Relaxed structures from a DFT study of interstitial C at the Si core of the basal 30° Shockley partial in SiC (P63mc)

They can include metastable forms and reference structures, such as a clean host or a free molecule. Learned potentials proposed many of the starting structures, and made any amorphous part.

The defect in the perfect supercell (C449Si448, charge +1, net moment 1 μB), relaxed in r2SCAN:
897
Lattice="18.6574 -20.1532 -1.5388 18.6574 20.1532 1.5388 0 0 12.3107" pbc="T T T"
Si 17.737 -17.59 -0.001
C 17.756 -15.714 -0.001
Si 15.978 -15.098 0
Si 21.321 -15.11 -0.001
C 15.986 -13.216 0
C 21.321 -13.226 -0.001
Si 14.209 -12.588 0
Si 19.545 -12.589 0
Si 24.878 -12.596 -0.001
C 14.213 -10.696 0
C 19.546 -10.698 0
C 24.876 -10.703 0
Si 10.661 -10.078 0
Si 15.991 -10.072 0
Si 21.323 -10.075 0
Si 26.654 -10.078 0
C 10.665 -8.19 -0.001
C 15.993 -8.186 0
C 21.323 -8.188 0
C 26.653 -8.19 0
Si 7.117 -7.568 -0.002
Si 12.441 -7.557 0
Si 17.77 -7.555 0
Si 23.1 -7.558 0
Si 28.429 -7.559 0
C 7.123 -5.673 -0.003
C 12.444 -5.663 -0.001
C 17.771 -5.662 0
C 23.1 -5.664 0
C 28.429 -5.664 0
Si 5.352 -5.059 -0.002
Si 10.67 -5.042 -0.001
Si 15.995 -5.038 0
Si 21.323 -5.039 0
Si 26.651 -5.041 0
Si 31.98 -5.042 0
C 5.361 -3.167 -0.004
C 10.671 -3.153 -0.001
C 15.996 -3.15 0
C 21.323 -3.151 0
C 26.65 -3.152 0
C 31.979 -3.15 0
Si 3.593 -2.555 -0.007
Si 8.899 -2.524 -0.002
Si 14.22 -2.519 0
Si 19.547 -2.52 0
Si 24.873 -2.521 0
Si 30.198 -2.52 0
C 3.639 -0.645 -0.038
C 8.898 -0.627 -0.004
C 14.219 -0.625 -0.001
C 19.546 -0.626 0
C 24.871 -0.626 0
C 30.191 -0.625 -0.001
C 35.447 -0.625 -0.028
Si 15.995 -0.001 0
Si 21.321 -0.002 0
Si 26.645 -0.002 0
Si 20.43 -17.632 1.548
C 15.097 -15.731 1.54
C 20.43 -15.741 1.535
Si 18.651 -15.102 1.541
C 13.322 -13.223 1.539
C 18.656 -13.22 1.539
C 23.987 -13.229 1.538
Si 16.876 -12.587 1.539
Si 22.212 -12.594 1.538
C 11.549 -10.7 1.539
C 16.88 -10.696 1.539
C 22.211 -10.701 1.538
Si 13.325 -10.073 1.539
Si 18.657 -10.073 1.539
Si 23.989 -10.077 1.538
C 8.001 -8.195 1.539
C 13.328 -8.187 1.539
C 18.658 -8.187 1.539
C 23.988 -8.19 1.539
C 29.318 -8.19 1.539
Si 9.778 -7.561 1.539
Si 15.105 -7.555 1.539
Si 20.435 -7.556 1.539
Si 25.765 -7.559 1.539
C 9.783 -5.667 1.539
C 15.107 -5.662 1.539
C 20.435 -5.663 1.539
C 25.764 -5.665 1.539
C 31.094 -5.663 1.54
Si 8.009 -5.048 1.538
Si 13.332 -5.039 1.539
Si 18.659 -5.038 1.539
Si 23.987 -5.04 1.539
Si 29.315 -5.041 1.539
C 8.013 -3.157 1.538
C 13.333 -3.151 1.539
C 18.659 -3.151 1.539
C 23.986 -3.152 1.539
C 29.314 -3.152 1.539
Si 6.243 -2.531 1.538
Si 11.559 -2.521 1.538
Si 16.883 -2.519 1.539
Si 22.21 -2.52 1.539
Si 27.536 -2.521 1.539
Si 32.859 -2.519 1.54
C 1.38 -1.005 1.549
C 6.247 -0.631 1.537
C 11.557 -0.626 1.538
C 16.882 -0.625 1.539
C 22.209 -0.626 1.539
C 27.533 -0.626 1.539
C 32.841 -0.622 1.539
C 0.327 -0.223 1.54
Si 2.922 -0.003 1.531
Si 8.022 -0.003 1.538
Si 13.333 -0.001 1.538
Si 18.658 -0.002 1.539
Si 23.983 -0.002 1.539
Si 29.305 -0.001 1.539
Si 34.596 0.01 1.541
C 2.658 1.857 1.536
C 8.005 1.886 1.538
C 13.33 1.887 1.538
C 18.657 1.887 1.539
C 23.985 1.886 1.539
C 29.311 1.888 1.539
C 34.635 1.896 1.539
Si 4.457 2.522 1.537
Si 9.782 2.519 1.538
Si 15.107 2.518 1.539
Si 20.433 2.517 1.539
Si 25.759 2.517 1.539
Si 31.083 2.523 1.539
C 4.439 4.41 1.538
C 9.775 4.413 1.538
C 15.105 4.413 1.539
C 20.433 4.412 1.539
C 25.762 4.412 1.539
C 31.09 4.416 1.539
Si 8 5.039 1.538
Si 13.329 5.037 1.539
Si 18.657 5.034 1.539
Si 23.985 5.034 1.539
Si 29.312 5.039 1.539
C 7.997 6.926 1.539
C 13.327 6.925 1.539
C 18.657 6.923 1.539
C 23.987 6.922 1.538
C 29.316 6.926 1.539
Si 11.551 7.556 1.539
Si 16.88 7.553 1.539
Si 22.21 7.551 1.538
Si 27.539 7.555 1.539
C 16.88 9.448 1.539
C 22.213 9.445 1.538
C 27.542 9.449 1.538
C 11.55 9.451 1.539
Si 13.326 10.073 1.539
Si 18.657 10.066 1.539
Si 23.992 10.064 1.536
C 13.326 11.963 1.539
C 18.657 11.956 1.538
C 23.997 11.95 1.533
Si 15.102 12.591 1.539
Si 20.438 12.575 1.536
C 15.102 14.49 1.54
C 20.441 14.469 1.538
Si 18.655 15.078 1.533
C 18.661 16.978 1.546
Si 16.873 17.625 1.54
C 18.619 -18.179 1.573
Si 17.737 -17.579 3.114
C 17.754 -15.705 3.09
Si 15.976 -15.095 3.082
Si 21.322 -15.113 3.076
C 15.985 -13.215 3.078
C 21.321 -13.227 3.076
Si 14.208 -12.587 3.078
Si 19.546 -12.588 3.078
Si 24.878 -12.596 3.077
C 14.213 -10.696 3.078
C 19.546 -10.697 3.077
C 24.876 -10.703 3.077
Si 10.661 -10.078 3.078
Si 15.991 -10.072 3.078
Si 21.323 -10.075 3.077
Si 26.654 -10.078 3.077
C 10.664 -8.19 3.078
C 15.993 -8.186 3.077
C 21.323 -8.188 3.077
C 26.653 -8.19 3.078
Si 7.116 -7.568 3.079
Si 12.441 -7.557 3.078
Si 17.77 -7.555 3.077
Si 23.1 -7.558 3.077
Si 28.429 -7.559 3.078
C 7.123 -5.673 3.08
C 12.444 -5.663 3.078
C 17.771 -5.662 3.077
C 23.1 -5.664 3.078
C 28.429 -5.664 3.078
Si 5.352 -5.059 3.079
Si 10.669 -5.042 3.078
Si 15.995 -5.038 3.078
Si 21.323 -5.039 3.077
Si 26.651 -5.041 3.078
Si 31.98 -5.042 3.079
C 5.361 -3.167 3.08
C 10.671 -3.153 3.078
C 15.995 -3.15 3.078
C 21.323 -3.151 3.078
C 26.65 -3.152 3.078
C 31.979 -3.15 3.079
Si 3.592 -2.555 3.083
Si 8.899 -2.524 3.079
Si 14.22 -2.519 3.078
Si 19.547 -2.52 3.077
Si 24.873 -2.521 3.078
Si 30.198 -2.52 3.079
C 3.634 -0.644 3.108
C 8.898 -0.628 3.08
C 14.219 -0.625 3.078
C 19.546 -0.626 3.077
C 24.871 -0.626 3.078
C 30.191 -0.625 3.08
C 35.437 -0.628 3.113
Si 5.396 -0.003 3.095
Si 10.674 -0.002 3.078
Si 15.995 -0.001 3.078
Si 21.321 -0.002 3.078
Si 26.645 -0.002 3.078
Si 31.958 0.002 3.083
C 5.34 1.885 3.078
C 10.667 1.887 3.078
C 15.994 1.887 3.078
C 21.321 1.886 3.078
C 26.648 1.886 3.078
C 31.972 1.891 3.08
Si 7.12 2.522 3.077
Si 12.444 2.519 3.078
Si 17.77 2.517 3.078
Si 23.096 2.517 3.078
Si 28.422 2.519 3.078
Si 33.743 2.53 3.083
C 7.109 4.413 3.077
C 12.44 4.413 3.078
C 17.769 4.412 3.078
C 23.098 4.411 3.078
C 28.426 4.413 3.078
Si 5.333 5.038 3.078
Si 10.664 5.037 3.078
Si 15.993 5.035 3.078
Si 21.321 5.034 3.078
Si 26.649 5.036 3.078
Si 31.974 5.044 3.078
C 10.662 6.926 3.078
C 15.992 6.924 3.078
C 21.322 6.922 3.078
C 26.652 6.924 3.078
Si 8.886 7.557 3.078
Si 14.215 7.555 3.078
Si 19.545 7.551 3.078
Si 24.875 7.552 3.078
Si 30.202 7.559 3.078
C 14.214 9.45 3.078
C 19.546 9.447 3.078
C 24.878 9.446 3.078
C 8.884 9.451 3.078
Si 10.661 10.074 3.078
Si 15.991 10.07 3.078
Si 21.325 10.064 3.078
Si 26.655 10.07 3.078
C 15.99 11.96 3.078
C 21.33 11.953 3.078
Si 12.437 12.593 3.078
Si 17.767 12.581 3.078
Si 23.119 12.564 3.078
C 23.14 14.445 3.077
C 17.767 14.478 3.078
Si 21.372 15.028 3.077
Si 15.989 15.108 3.079
C 21.42 16.884 3.077
C 15.987 17.007 3.079
Si 19.643 17.374 3.085
Si 37.115 0.133 3.25
C 18.647 -18.255 4.62
Si 20.43 -17.628 4.618
C 15.093 -15.73 4.619
C 20.429 -15.736 4.615
Si 18.654 -15.096 4.622
C 13.322 -13.222 4.617
C 18.657 -13.215 4.618
C 23.987 -13.229 4.616
Si 16.877 -12.586 4.617
Si 22.212 -12.594 4.616
C 11.549 -10.7 4.617
C 16.88 -10.695 4.616
C 22.211 -10.701 4.616
Si 13.325 -10.074 4.617
Si 18.658 -10.072 4.616
Si 23.988 -10.078 4.616
C 8.001 -8.193 4.619
C 13.328 -8.187 4.617
C 18.658 -8.186 4.616
C 23.988 -8.19 4.616
C 29.318 -8.19 4.617
Si 9.778 -7.56 4.617
Si 15.105 -7.555 4.616
Si 20.435 -7.556 4.616
Si 25.765 -7.559 4.617
C 9.781 -5.666 4.618
C 15.107 -5.662 4.617
C 20.436 -5.663 4.616
C 25.764 -5.665 4.617
C 31.094 -5.664 4.617
Si 8.008 -5.045 4.618
Si 13.332 -5.039 4.617
Si 18.659 -5.038 4.616
Si 23.987 -5.04 4.616
Si 29.315 -5.041 4.617
C 8.011 -3.156 4.619
C 13.333 -3.151 4.617
C 18.659 -3.15 4.616
C 23.986 -3.152 4.616
C 29.314 -3.152 4.618
Si 6.24 -2.529 4.621
Si 11.558 -2.521 4.617
Si 16.884 -2.519 4.616
Si 22.21 -2.52 4.616
Si 27.535 -2.521 4.617
Si 32.861 -2.523 4.621
C 0.867 -0.608 4.595
C 6.249 -0.632 4.631
C 11.557 -0.626 4.617
C 16.883 -0.625 4.616
C 22.208 -0.626 4.616
C 27.532 -0.626 4.617
C 32.832 -0.625 4.631
Si 2.668 0.002 4.606
Si 8.02 -0.002 4.623
Si 13.334 -0.001 4.617
Si 18.658 -0.002 4.616
Si 23.983 -0.002 4.616
Si 29.304 -0.001 4.619
C 2.663 1.886 4.614
C 8.003 1.886 4.617
C 13.33 1.887 4.617
C 18.657 1.887 4.616
C 23.984 1.886 4.616
C 29.309 1.888 4.617
C 34.63 1.899 4.627
Si 4.447 2.519 4.616
Si 9.781 2.519 4.617
Si 15.107 2.518 4.617
Si 20.433 2.517 4.617
Si 25.759 2.517 4.617
Si 31.082 2.523 4.619
C 4.441 4.411 4.615
C 9.775 4.413 4.616
C 15.105 4.413 4.617
C 20.433 4.412 4.617
C 25.762 4.412 4.617
C 31.089 4.417 4.617
Si 7.999 5.038 4.617
Si 13.329 5.037 4.617
Si 18.657 5.035 4.617
Si 23.985 5.034 4.617
Si 29.311 5.039 4.617
C 7.996 6.925 4.616
C 13.327 6.925 4.617
C 18.657 6.923 4.617
C 23.987 6.923 4.617
C 29.316 6.927 4.617
Si 11.55 7.556 4.617
Si 16.88 7.553 4.617
Si 22.21 7.551 4.617
Si 27.539 7.555 4.617
C 16.88 9.448 4.617
C 22.213 9.446 4.618
C 27.542 9.45 4.617
C 11.55 9.451 4.617
Si 13.326 10.073 4.617
Si 18.657 10.066 4.617
Si 23.992 10.064 4.619
C 13.326 11.963 4.617
C 18.657 11.956 4.618
C 23.997 11.95 4.622
Si 15.102 12.591 4.617
Si 20.438 12.575 4.62
C 15.102 14.489 4.617
C 20.44 14.469 4.617
Si 18.653 15.076 4.626
C 18.656 16.975 4.617
Si 16.869 17.623 4.619
Si 34.584 0.007 4.655
C 3.548 -0.625 6.149
Si 19.544 17.634 6.143
Si 17.756 -17.62 6.155
C 17.762 -15.729 6.154
Si 15.983 -15.103 6.155
Si 21.322 -15.111 6.154
C 15.989 -13.219 6.155
C 21.322 -13.225 6.155
Si 14.21 -12.589 6.155
Si 19.547 -12.584 6.155
Si 24.877 -12.596 6.155
C 14.214 -10.697 6.155
C 19.547 -10.694 6.155
C 24.876 -10.703 6.155
Si 10.661 -10.077 6.156
Si 15.991 -10.072 6.155
Si 21.324 -10.074 6.155
Si 26.653 -10.078 6.155
C 10.664 -8.189 6.156
C 15.993 -8.185 6.155
C 21.324 -8.188 6.155
C 26.653 -8.19 6.155
Si 7.112 -7.562 6.156
Si 12.441 -7.556 6.155
Si 17.77 -7.555 6.155
Si 23.1 -7.557 6.155
Si 28.429 -7.56 6.156
C 7.112 -5.665 6.155
C 12.444 -5.663 6.156
C 17.771 -5.662 6.155
C 23.1 -5.664 6.155
C 28.428 -5.665 6.156
Si 5.336 -5.044 6.155
Si 10.669 -5.041 6.156
Si 15.996 -5.038 6.155
Si 21.323 -5.039 6.155
Si 26.651 -5.041 6.156
Si 31.98 -5.043 6.157
C 5.335 -3.153 6.154
C 10.67 -3.152 6.156
C 15.996 -3.15 6.155
C 21.323 -3.151 6.155
C 26.65 -3.152 6.156
C 31.979 -3.152 6.158
Si 3.558 -2.522 6.155
Si 8.897 -2.522 6.157
Si 14.221 -2.519 6.155
Si 19.547 -2.52 6.155
Si 24.872 -2.521 6.155
Si 30.198 -2.521 6.157
C 8.898 -0.627 6.16
C 14.221 -0.625 6.155
C 19.546 -0.626 6.155
C 24.87 -0.626 6.155
C 30.188 -0.625 6.16
C 35.525 -0.62 6.16
Si 5.337 -0.003 6.154
Si 10.673 -0.002 6.157
Si 15.996 -0.001 6.155
Si 21.321 -0.002 6.155
Si 26.643 -0.002 6.156
Si 31.954 0.003 6.166
Si 37.302 0.009 6.168
C 5.331 1.885 6.154
C 10.666 1.887 6.155
C 15.994 1.887 6.155
C 21.321 1.886 6.155
C 26.646 1.887 6.155
C 31.968 1.891 6.159
Si 7.112 2.518 6.155
Si 12.443 2.519 6.155
Si 17.77 2.518 6.155
Si 23.096 2.517 6.155
Si 28.42 2.52 6.156
Si 33.738 2.532 6.162
C 7.107 4.412 6.154
C 12.44 4.413 6.155
C 17.769 4.412 6.155
C 23.098 4.411 6.155
C 28.425 4.414 6.155
Si 5.332 5.038 6.155
Si 10.664 5.037 6.155
Si 15.993 5.036 6.155
Si 21.321 5.034 6.155
Si 26.648 5.036 6.155
Si 31.972 5.045 6.157
C 10.662 6.925 6.155
C 15.992 6.925 6.156
C 21.322 6.923 6.156
C 26.651 6.924 6.156
Si 8.886 7.557 6.155
Si 14.215 7.555 6.155
Si 19.545 7.552 6.156
Si 24.875 7.552 6.157
Si 30.202 7.56 6.156
C 19.546 9.448 6.156
C 24.878 9.446 6.158
C 8.884 9.451 6.155
C 14.215 9.45 6.156
Si 10.661 10.074 6.155
Si 15.991 10.071 6.156
Si 21.325 10.067 6.157
Si 26.655 10.071 6.157
C 15.991 11.961 6.156
C 21.326 11.956 6.158
Si 12.437 12.593 6.156
Si 17.768 12.583 6.159
Si 23.104 12.586 6.156
C 17.766 14.48 6.162
C 23.104 14.485 6.154
Si 15.988 15.107 6.159
Si 21.327 15.104 6.155
C 15.989 16.999 6.158
C 21.324 17.004 6.151
Si 18.646 -20.143 7.682
C 18.648 -18.254 7.69
Si 20.431 -17.627 7.69
C 15.093 -15.73 7.692
C 20.429 -15.735 7.694
Si 18.654 -15.095 7.686
C 13.322 -13.222 7.694
C 18.657 -13.214 7.691
C 23.987 -13.228 7.694
Si 16.877 -12.585 7.693
Si 22.212 -12.594 7.693
C 11.549 -10.7 7.694
C 16.88 -10.695 7.694
C 22.211 -10.701 7.694
Si 13.326 -10.074 7.694
Si 18.658 -10.071 7.694
Si 23.988 -10.077 7.694
C 7.999 -8.191 7.694
C 13.329 -8.187 7.694
C 18.658 -8.186 7.694
C 23.988 -8.19 7.694
C 29.318 -8.19 7.694
Si 9.776 -7.559 7.694
Si 15.105 -7.555 7.694
Si 20.436 -7.556 7.694
Si 25.765 -7.559 7.694
C 9.777 -5.664 7.694
C 15.108 -5.662 7.694
C 20.436 -5.663 7.694
C 25.764 -5.665 7.694
C 31.093 -5.665 7.695
Si 8.002 -5.042 7.694
Si 13.332 -5.039 7.694
Si 18.659 -5.038 7.694
Si 23.987 -5.04 7.694
Si 29.315 -5.042 7.695
C 8.002 -3.152 7.694
C 13.334 -3.151 7.694
C 18.659 -3.15 7.694
C 23.986 -3.152 7.694
C 29.313 -3.153 7.695
Si 6.226 -2.523 7.693
Si 11.56 -2.52 7.694
Si 16.884 -2.519 7.694
Si 22.21 -2.52 7.694
Si 27.535 -2.521 7.695
Si 32.865 -2.52 7.695
C 0.886 -0.621 7.695
C 6.221 -0.627 7.693
C 11.56 -0.626 7.693
C 16.883 -0.625 7.694
C 22.208 -0.626 7.694
C 27.529 -0.626 7.695
C 32.859 -0.623 7.695
Si 2.667 0.002 7.693
Si 8.004 -0.003 7.693
Si 13.335 -0.001 7.694
Si 18.659 -0.002 7.694
Si 23.983 -0.003 7.694
Si 29.299 0 7.695
Si 34.632 0.006 7.696
C 2.662 1.889 7.693
C 7.999 1.886 7.693
C 13.331 1.887 7.694
C 18.658 1.887 7.694
C 23.984 1.886 7.694
C 29.306 1.888 7.695
C 34.637 1.896 7.694
Si 4.444 2.52 7.693
Si 9.778 2.518 7.694
Si 15.107 2.518 7.694
Si 20.433 2.517 7.694
Si 25.759 2.518 7.694
Si 31.078 2.525 7.695
C 4.441 4.413 7.693
C 9.774 4.413 7.694
C 15.104 4.413 7.694
C 20.433 4.412 7.694
C 25.761 4.412 7.694
C 31.086 4.418 7.694
Si 7.998 5.037 7.694
Si 13.329 5.037 7.694
Si 18.657 5.035 7.694
Si 23.985 5.034 7.694
Si 29.31 5.04 7.694
C 7.996 6.925 7.694
C 13.327 6.925 7.694
C 18.657 6.924 7.694
C 23.987 6.923 7.695
C 29.315 6.927 7.694
Si 11.55 7.556 7.694
Si 16.88 7.554 7.694
Si 22.21 7.552 7.695
Si 27.538 7.556 7.695
C 22.212 9.448 7.695
C 11.55 9.451 7.694
C 16.881 9.45 7.694
C 27.542 9.45 7.695
Si 13.326 10.073 7.694
Si 18.658 10.07 7.695
Si 23.99 10.071 7.695
C 13.326 11.963 7.695
C 18.659 11.961 7.696
C 23.991 11.961 7.695
Si 15.102 12.591 7.696
Si 20.436 12.589 7.695
C 15.101 14.488 7.697
C 20.436 14.489 7.694
Si 18.659 15.112 7.695
C 18.658 17.009 7.69
Si 16.876 17.632 7.696
Si 17.737 -17.575 9.194
C 17.753 -15.702 9.218
Si 15.976 -15.094 9.228
Si 21.323 -15.111 9.232
C 15.985 -13.214 9.232
C 21.321 -13.226 9.233
Si 14.208 -12.587 9.233
Si 19.546 -12.588 9.232
Si 24.878 -12.596 9.232
C 14.213 -10.696 9.233
C 19.546 -10.697 9.233
C 24.876 -10.703 9.233
Si 10.661 -10.077 9.232
Si 15.991 -10.072 9.233
Si 21.323 -10.075 9.233
Si 26.654 -10.079 9.233
C 10.665 -8.189 9.232
C 15.993 -8.186 9.233
C 21.323 -8.188 9.233
C 26.653 -8.19 9.233
Si 7.112 -7.562 9.232
Si 12.441 -7.557 9.232
Si 17.77 -7.555 9.233
Si 23.1 -7.558 9.233
Si 28.429 -7.56 9.233
C 7.112 -5.665 9.233
C 12.444 -5.663 9.232
C 17.771 -5.662 9.233
C 23.1 -5.664 9.233
C 28.428 -5.665 9.234
Si 5.336 -5.044 9.233
Si 10.669 -5.041 9.232
Si 15.996 -5.038 9.233
Si 21.323 -5.039 9.233
Si 26.651 -5.041 9.233
Si 31.98 -5.042 9.233
C 5.335 -3.153 9.233
C 10.67 -3.152 9.231
C 15.996 -3.15 9.233
C 21.323 -3.151 9.233
C 26.65 -3.152 9.233
C 31.979 -3.152 9.233
Si 3.559 -2.522 9.232
Si 8.897 -2.522 9.23
Si 14.221 -2.519 9.233
Si 19.547 -2.52 9.233
Si 24.872 -2.521 9.233
Si 30.198 -2.521 9.233
C 3.55 -0.625 9.235
C 8.899 -0.627 9.226
C 14.22 -0.625 9.233
C 19.546 -0.626 9.233
C 24.87 -0.626 9.233
C 30.189 -0.625 9.23
C 35.526 -0.62 9.232
Si 5.338 -0.003 9.231
Si 10.674 -0.001 9.229
Si 15.996 -0.001 9.233
Si 21.321 -0.002 9.233
Si 26.643 -0.002 9.234
Si 31.956 0.003 9.225
C 5.332 1.885 9.232
C 10.666 1.887 9.232
C 15.994 1.887 9.233
C 21.321 1.886 9.233
C 26.646 1.887 9.234
C 31.968 1.892 9.23
Si 7.113 2.518 9.232
Si 12.443 2.519 9.232
Si 17.77 2.518 9.233
Si 23.096 2.517 9.233
Si 28.419 2.52 9.234
Si 33.739 2.532 9.227
C 7.108 4.412 9.233
C 12.44 4.413 9.233
C 17.769 4.412 9.233
C 23.097 4.411 9.233
C 28.425 4.414 9.233
Si 5.332 5.038 9.232
Si 10.664 5.037 9.232
Si 15.993 5.036 9.233
Si 21.321 5.034 9.233
Si 26.648 5.037 9.233
Si 31.972 5.045 9.232
C 10.662 6.925 9.233
C 15.992 6.925 9.233
C 21.322 6.923 9.233
C 26.651 6.925 9.233
Si 8.885 7.557 9.232
Si 14.216 7.556 9.233
Si 19.546 7.553 9.233
Si 24.875 7.554 9.233
Si 30.202 7.56 9.233
C 19.547 9.449 9.233
C 24.877 9.449 9.233
C 8.884 9.45 9.233
C 14.215 9.451 9.233
Si 10.661 10.074 9.233
Si 15.992 10.073 9.233
Si 21.324 10.071 9.233
Si 26.654 10.073 9.233
C 15.993 11.964 9.234
C 21.325 11.962 9.233
Si 12.436 12.593 9.233
Si 17.77 12.593 9.234
Si 23.103 12.591 9.233
C 17.77 14.493 9.234
C 23.102 14.488 9.233
Si 15.99 15.111 9.234
Si 21.326 15.11 9.233
C 15.989 17.004 9.235
C 21.324 17.003 9.233
Si 19.547 17.632 9.234
C 18.619 -18.17 10.733
Si 34.589 0.008 10.738
Si 20.431 -17.628 10.759
C 15.097 -15.731 10.77
C 20.43 -15.739 10.773
Si 18.651 -15.101 10.767
C 13.322 -13.223 10.772
C 18.656 -13.219 10.77
C 23.987 -13.229 10.772
Si 16.876 -12.586 10.771
Si 22.212 -12.594 10.771
C 11.549 -10.7 10.771
C 16.88 -10.696 10.772
C 22.211 -10.701 10.771
Si 13.325 -10.073 10.772
Si 18.657 -10.072 10.772
Si 23.988 -10.077 10.772
C 8.001 -8.193 10.769
C 13.328 -8.187 10.771
C 18.658 -8.187 10.772
C 23.988 -8.19 10.772
C 29.318 -8.19 10.772
Si 9.778 -7.56 10.771
Si 15.105 -7.555 10.771
Si 20.435 -7.556 10.772
Si 25.765 -7.559 10.772
C 9.782 -5.666 10.77
C 15.107 -5.662 10.771
C 20.436 -5.663 10.772
C 25.764 -5.665 10.772
C 31.094 -5.664 10.772
Si 8.008 -5.045 10.769
Si 13.332 -5.039 10.771
Si 18.659 -5.038 10.772
Si 23.987 -5.04 10.772
Si 29.315 -5.041 10.772
C 8.011 -3.156 10.768
C 13.333 -3.151 10.771
C 18.659 -3.151 10.772
C 23.986 -3.152 10.772
C 29.314 -3.152 10.772
Si 6.241 -2.529 10.766
Si 11.559 -2.521 10.77
Si 16.884 -2.519 10.772
Si 22.21 -2.52 10.772
Si 27.535 -2.521 10.772
Si 32.863 -2.522 10.771
C 0.87 -0.606 10.794
C 6.252 -0.632 10.754
C 11.557 -0.626 10.77
C 16.883 -0.625 10.772
C 22.208 -0.626 10.772
C 27.532 -0.626 10.772
C 32.836 -0.624 10.761
Si 2.672 0.004 10.778
Si 8.021 -0.002 10.763
Si 13.334 -0.001 10.771
Si 18.658 -0.002 10.772
Si 23.983 -0.002 10.772
Si 29.304 -0.001 10.771
C 2.665 1.887 10.771
C 8.003 1.886 10.77
C 13.33 1.887 10.771
C 18.657 1.887 10.772
C 23.984 1.886 10.772
C 29.309 1.888 10.772
C 34.631 1.9 10.762
Si 4.448 2.52 10.77
Si 9.781 2.519 10.77
Si 15.107 2.518 10.771
Si 20.433 2.517 10.772
Si 25.759 2.518 10.772
Si 31.082 2.523 10.771
C 4.441 4.412 10.771
C 9.775 4.413 10.771
C 15.104 4.413 10.772
C 20.433 4.412 10.772
C 25.762 4.412 10.772
C 31.089 4.417 10.771
Si 7.999 5.038 10.77
Si 13.329 5.037 10.771
Si 18.657 5.035 10.772
Si 23.985 5.034 10.772
Si 29.311 5.039 10.772
C 7.996 6.925 10.771
C 13.327 6.925 10.772
C 18.657 6.924 10.772
C 23.987 6.923 10.771
C 29.316 6.927 10.772
Si 11.551 7.556 10.771
Si 16.88 7.554 10.772
Si 22.21 7.552 10.771
Si 27.539 7.556 10.771
C 22.213 9.448 10.771
C 11.55 9.451 10.772
C 16.881 9.45 10.772
C 27.543 9.45 10.771
Si 13.326 10.074 10.772
Si 18.658 10.07 10.771
Si 23.99 10.071 10.771
C 13.326 11.963 10.772
C 18.659 11.961 10.771
C 23.991 11.961 10.771
Si 15.102 12.592 10.772
Si 20.436 12.59 10.772
C 15.102 14.489 10.772
C 20.436 14.489 10.772
Si 18.66 15.113 10.773
C 18.659 17.009 10.78
Si 16.877 17.633 10.773
Si 37.126 0.145 12.14
Si 5.399 -0.003 12.288
Si 10.674 -0.002 12.309
Si 31.958 0.003 12.308
C 5.341 1.885 12.308
C 10.667 1.887 12.31
C 15.994 1.887 12.31
C 21.321 1.886 12.311
C 26.648 1.887 12.311
C 31.973 1.891 12.309
Si 7.121 2.522 12.309
Si 12.444 2.519 12.31
Si 17.77 2.517 12.31
Si 23.096 2.517 12.311
Si 28.421 2.519 12.311
Si 33.743 2.531 12.306
C 7.11 4.414 12.31
C 12.44 4.413 12.31
C 17.769 4.412 12.31
C 23.098 4.411 12.311
C 28.426 4.413 12.311
Si 5.333 5.038 12.308
Si 10.665 5.037 12.31
Si 15.993 5.036 12.31
Si 21.321 5.034 12.31
Si 26.649 5.036 12.311
Si 31.974 5.044 12.31
C 10.662 6.926 12.31
C 15.992 6.925 12.31
C 21.322 6.923 12.31
C 26.652 6.924 12.31
Si 8.886 7.557 12.31
Si 14.215 7.555 12.311
Si 19.545 7.552 12.31
Si 24.875 7.552 12.309
Si 30.202 7.56 12.311
C 19.547 9.448 12.31
C 24.879 9.446 12.308
C 8.884 9.451 12.31
C 14.215 9.45 12.311
Si 10.661 10.074 12.311
Si 15.991 10.071 12.311
Si 21.325 10.067 12.309
Si 26.655 10.071 12.309
C 15.991 11.962 12.311
C 21.326 11.956 12.308
Si 12.437 12.593 12.311
Si 17.768 12.584 12.308
Si 23.104 12.586 12.31
C 17.767 14.481 12.306
C 23.105 14.485 12.312
Si 15.989 15.108 12.31
Si 21.327 15.105 12.311
C 15.992 17 12.312
C 21.325 17.005 12.314
Si 19.546 17.636 12.326
